Relaxed structures from a DFT study of the aqueous cleavage of the Si-Si bond of SiH3-SiH3 (a cluster model of silicon) by water (helped by HF); 3 further explicit waters

They can include metastable forms and fragments. Learned potentials proposed many of the starting structures.

The reactants' complex (1 F, 15 H, 4 O and 2 Si atoms, singlet), relaxed in B3LYP-D4 in a continuum of water:
22
pbc="F F F"
Si 0.688 -1.599 -1.248
Si -1.601 -2.027 -1.547
O -1.597 0.328 1.405
F 2.339 1.429 1.909
O 1.736 2.21 -0.65
O 0.618 0.023 2.821
O -0.982 1.879 -0.735
H 1.186 -0.676 -2.301
H 0.954 -0.995 0.08
H 1.451 -2.873 -1.345
H -2.365 -0.762 -1.706
H -1.802 -2.85 -2.771
H -2.15 -2.775 -0.386
H -1.403 0.897 0.614
H -2.289 0.796 1.895
H 1.602 0.816 2.294
H 2.001 1.909 0.246
H 2.192 1.609 -1.259
H -0.229 0.129 2.29
H 0.87 -0.91 2.73
H 0.002 1.981 -0.763
H -1.221 1.458 -1.574

The products' complex (1 F, 15 H, 4 O and 2 Si atoms, singlet), relaxed in B3LYP-D4 in a continuum of water:
22
pbc="F F F"
Si -0.125 -0.806 -2.831
Si 0.345 2.36 -0.238
O -2.367 -0.55 0.231
F -1.504 -0.966 2.78
O -0.164 -0.944 -1.184
O 0.877 -0.687 2.905
O 1.912 -1.263 0.53
H -0.668 0.502 -3.274
H 1.298 -0.919 -3.224
H -0.909 -1.888 -3.479
H 1.376 1.86 -1.178
H 0.409 1.603 1.033
H 0.596 3.797 0.038
H -2.64 0.378 0.157
H -2.101 -0.664 1.17
H 1.084 0.243 3.092
H -0.478 -0.836 2.831
H -1.001 2.213 -0.843
H 1.29 -0.881 2.01
H -1.014 -0.793 -0.676
H 2.597 -0.624 0.279
H 1.185 -1.134 -0.13
